Relaxed point defects in Be2Cu5B5Te12 (I-4)

Each is one defect in a periodic cell, named by the atoms that it adds and removes. Nearby atoms may have rearranged, and its site needn't be the most stable one. Unless it was free, the lattice is the bulk crystal's, which may come from another functional.

One interstitial H atom (B20Be8Cu20HTe48, charge +1), loosely relaxed in r2SCAN+rVV10:
97
Lattice="-11.2965 0 0 -5.6482 -11.2965 0 2.8241 2.8241 16.1963" pbc="T T T"
Be -14.132 -8.482 0.001
Be -8.482 -8.48 0.007
Be -11.303 -5.654 0.001
Be -5.661 -5.662 0.001
Be -8.483 -2.824 0.007
Be -2.842 -2.842 0.011
Be -5.667 -0.01 0.002
Be -0.019 -0.011 0
Te -15.418 -9.981 1.383
Te -9.775 -9.978 1.383
Te -12.846 -6.986 1.386
Te -7.194 -6.987 1.397
Te -4.12 -4.351 1.405
Te -9.758 -4.331 1.387
Te -7.205 -1.331 1.404
Te -1.568 -1.331 1.387
Cu -11.308 -8.483 2.719
Cu -5.652 -8.492 2.728
B -8.477 -5.657 2.746
Cu -11.309 -2.829 2.698
Cu -5.655 -2.836 2.727
B -2.852 -0.006 2.743
B -2.822 -5.674 2.76
B -8.496 -0.002 2.753
Te -12.756 -10.038 4.089
Te -7.12 -10.043 4.076
Te -9.868 -6.912 4.076
Te -4.218 -6.935 4.119
Te -12.754 -4.38 4.075
Te -7.093 -4.406 4.093
Te -9.883 -1.275 4.082
Te -4.236 -1.252 4.091
B -11.29 -5.615 5.319
B -0.058 -0.032 5.34
B -5.668 -5.659 5.411
B -5.674 0.004 5.39
Cu -8.494 -8.477 5.476
Cu -8.483 -2.832 5.471
Cu -2.854 -2.829 5.472
Cu -14.138 -8.441 5.608
Te -10.108 -9.891 6.77
Te -4.535 -9.94 6.775
Te -6.879 -7.059 6.771
Te -12.463 -6.972 6.815
Te -10.111 -4.253 6.767
Te -4.463 -4.246 6.772
Te -6.874 -1.405 6.769
Te -1.233 -1.411 6.761
H -13.494 -8.951 6.854
B -11.276 -8.473 8.142
B -5.686 -8.464 8.124
Cu -8.473 -5.638 8.098
Cu -2.854 -5.64 8.122
B -11.309 -2.817 8.104
B -5.666 -2.821 8.113
Cu -8.478 0.002 8.095
Cu -2.837 -0.003 8.101
Te -7.089 -4.031 9.445
Te -1.435 -4.028 9.445
Te -4.239 -1.611 9.448
Te -7.085 1.625 9.447
Te -4.244 -7.266 9.451
Te -9.863 -7.244 9.46
Te -9.88 -1.614 9.453
Te -1.455 1.609 9.454
Cu -11.312 -5.639 10.739
Cu -5.664 -5.638 10.739
Cu -5.658 0.009 10.739
Cu -0.01 0.011 10.734
B -14.136 -8.465 10.828
B -8.483 -8.471 10.831
B -8.479 -2.824 10.823
B -2.835 -2.819 10.818
Te -12.876 -7.029 12.125
Te -7.223 -7.035 12.128
Te -9.736 -4.267 12.117
Te -4.084 -4.267 12.114
Te -7.225 -1.378 12.121
Te -1.576 -1.381 12.116
Te -4.08 1.376 12.123
Te 1.568 1.374 12.119
Cu -11.296 -8.476 13.475
Cu -5.649 -8.486 13.478
B -2.837 -5.65 13.459
B -8.479 -5.648 13.456
Cu -11.302 -2.828 13.477
Cu -5.651 -2.828 13.476
B -8.48 -0.004 13.464
B -2.832 -0.012 13.462
Te -9.808 -6.932 14.816
Te -4.166 -6.936 14.819
Te -7.147 -4.368 14.82
Te -1.5 -4.369 14.817
Te -9.814 -1.288 14.824
Te -4.166 -1.287 14.825
Te -7.148 1.285 14.818
Te -1.503 1.277 14.822

One interstitial H atom (B20Be8Cu20HTe48, charge -1), loosely relaxed in r2SCAN+rVV10:
97
Lattice="-11.2965 0 0 -5.6482 -11.2965 0 2.8241 2.8241 16.1963" pbc="T T T"
Be -11.259 -5.658 -0.001
Te -15.451 -9.962 1.314
Te -7.172 -1.312 1.319
Te -9.755 -10.006 1.357
Te -12.818 -6.995 1.371
Te -7.219 -6.958 1.359
Te -4.085 -4.356 1.364
Te -9.727 -4.289 1.358
Te -1.546 -1.338 1.366
Cu -5.646 -2.822 2.62
Cu -11.268 -8.478 2.699
Cu -5.695 -8.449 2.658
B -2.802 -5.665 2.734
B -8.478 -5.624 2.726
Cu -11.288 -2.813 2.698
B -2.832 -0.015 2.74
B -14.734 -10.623 3.361
H -15.376 -9.853 3.997
Te -7.061 -4.38 4.041
Te -7.088 -10.068 4.073
Te -9.844 -6.897 4.069
Te -4.201 -6.921 4.069
Te -12.715 -4.394 4.071
Te -4.216 -1.293 4.055
Te -9.926 -1.235 4.144
Te -12.685 -9.982 4.151
Cu -8.471 -8.487 5.44
B -5.649 -5.654 5.353
B -11.276 -5.644 5.373
Cu -8.456 -2.824 5.436
Cu -2.829 -2.841 5.447
B -0.079 -0.067 5.45
B -5.628 -0.023 5.372
Cu -14.108 -8.417 5.577
Te -10.072 -9.904 6.749
Te -6.855 -7.059 6.739
Te -4.439 -4.26 6.743
Te -10.069 -4.229 6.738
Te -6.845 -1.408 6.75
Te -4.475 -9.914 6.782
Te -12.459 -7.012 6.8
Te -1.273 -1.427 6.815
B -11.27 -8.478 8.091
B -5.655 -8.479 8.101
Cu -8.471 -5.655 8.076
Cu -2.829 -5.646 8.097
B -11.299 -2.841 8.096
B -5.646 -2.84 8.084
Cu -8.464 -0.001 8.084
Cu -2.854 0.003 8.135
Te -9.842 -7.281 9.438
Te -4.204 -7.282 9.425
Te -7.062 -4.061 9.422
Te -1.414 -4.059 9.438
Te -9.857 -1.63 9.421
Te -4.23 -1.64 9.448
Te -7.056 1.607 9.416
Te -1.422 1.603 9.441
Cu -11.273 -5.666 10.718
Cu -5.628 -5.664 10.707
Cu -5.643 0.001 10.722
Cu 0.023 -0.011 10.708
B -14.093 -8.49 10.794
B -8.448 -8.481 10.816
B -8.457 -2.846 10.789
B -2.806 -2.844 10.799
Te -12.84 -7.054 12.1
Te -7.196 -7.033 12.106
Te -9.702 -4.288 12.098
Te -4.05 -4.3 12.093
Te -7.211 -1.4 12.091
Te -1.551 -1.401 12.083
Te -4.06 1.363 12.102
Te 1.61 1.352 12.087
Cu -5.614 -8.501 13.42
B -2.802 -5.68 13.439
Cu -5.633 -2.853 13.425
Cu -11.286 -2.849 13.442
B -8.442 -0.023 13.447
B -2.789 -0.026 13.425
Cu -11.282 -8.498 13.471
B -8.461 -5.669 13.453
Te -9.762 -6.973 14.812
Te -4.144 -6.963 14.789
Te -7.115 -4.379 14.799
Te -1.467 -4.392 14.794
Te -9.778 -1.321 14.794
Te -4.113 -1.34 14.752
Te -7.102 1.236 14.814
Te -1.425 1.239 14.761
Be -11.269 -5.679 16.183
Be -5.638 -5.682 16.188
Be -2.804 -2.852 16.173
Be -5.509 -0.017 16.173
Be 0.025 -0.04 16.179
Be -2.796 2.691 16.172
Be -8.461 2.779 16.169

One interstitial H atom (B20Be8Cu20HTe48, atomic moments summing to 0.7 μB), relaxed in r2SCAN+rVV10:
97
Lattice="-11.2965 0 0 -5.6482 -11.2965 0 2.8241 2.8241 16.1963" pbc="T T T"
Te -7.186 -6.958 1.343
Te -15.391 -9.953 1.366
Te -9.766 -9.948 1.383
Te -12.824 -6.963 1.368
Te -9.746 -4.305 1.357
Te -4.093 -4.293 1.351
Te -7.185 -1.286 1.392
Te -1.541 -1.308 1.366
Cu -11.313 -8.465 2.746
Cu -5.658 -8.47 2.679
B -8.45 -5.628 2.705
B -2.81 -5.623 2.708
Cu -11.297 -2.816 2.697
Cu -5.631 -2.8 2.695
B -2.824 0.019 2.729
B -8.466 0.049 2.762
Te -9.813 -6.885 4.04
Te -4.24 -6.862 4.001
Te -7.088 -4.357 4.049
Te -7.083 -10.025 4.067
Te -12.718 -4.39 4.077
Te -9.863 -1.238 4.055
Te -4.22 -1.219 4.067
Te -12.795 -9.954 4.159
B -11.183 -5.591 5.335
B -5.666 -5.617 5.327
Cu -8.439 -2.753 5.433
Cu -2.833 -2.806 5.433
B -0.005 0.001 5.361
B -5.647 0.052 5.375
Cu -8.46 -8.45 5.455
Cu -14.281 -8.184 5.71
Te -12.275 -7.037 6.736
Te -6.832 -7.041 6.745
Te -10.016 -4.193 6.726
Te -4.462 -4.213 6.709
Te -1.197 -1.415 6.735
Te -10.021 -9.914 6.754
Te -4.472 -9.914 6.777
H -3.687 -7.082 6.778
Te -6.833 -1.368 6.75
Cu -2.988 -5.936 7.831
B -11.192 -8.505 8.109
B -5.676 -8.494 8.123
Cu -8.458 -5.647 8.074
B -11.299 -2.855 8.071
B -5.646 -2.812 8.085
Cu -8.475 -0.002 8.087
Cu -2.794 -0.038 8.093
Te -1.491 -4.107 9.323
Te -9.832 -7.257 9.447
Te -7.066 -4.034 9.42
Te -9.88 -1.628 9.42
Te -4.22 -1.614 9.429
Te -7.061 1.626 9.406
Te -1.438 1.592 9.442
Te -4.263 -7.301 9.501
Cu -11.324 -5.636 10.675
Cu -5.66 -5.631 10.741
Cu -5.651 0.007 10.714
Cu 0.016 -0.002 10.719
B -14.103 -8.483 10.816
B -8.458 -8.477 10.814
B -2.809 -2.855 10.76
B -8.469 -2.826 10.785
Te -12.863 -7.021 12.1
Te -7.221 -7.026 12.111
Te -9.734 -4.271 12.07
Te -4.068 -4.262 12.098
Te -7.221 -1.38 12.092
Te -1.565 -1.396 12.075
Te -4.077 1.382 12.104
Te 1.584 1.371 12.108
B -8.482 -5.64 13.43
B -2.817 -5.642 13.441
Cu -11.291 -2.828 13.439
B -8.46 -0.004 13.444
B -2.814 -0.005 13.424
Cu -11.298 -8.467 13.458
Cu -5.643 -8.473 13.453
Cu -5.643 -2.811 13.452
Te -9.799 -6.927 14.795
Te -4.152 -6.93 14.796
Te -7.141 -4.355 14.788
Te -1.478 -4.357 14.798
Te -9.8 -1.286 14.789
Te -4.147 -1.269 14.797
Te -7.134 1.292 14.806
Te -1.489 1.289 14.793
Be -14.112 -8.46 16.184
Be -8.466 -8.46 16.182
Be -11.282 -5.637 16.181
Be -5.655 -5.643 16.174
Be -8.464 -2.814 16.174
Be -2.809 -2.811 16.168
Be -5.63 0.027 16.19
Be 0.016 0.016 16.165
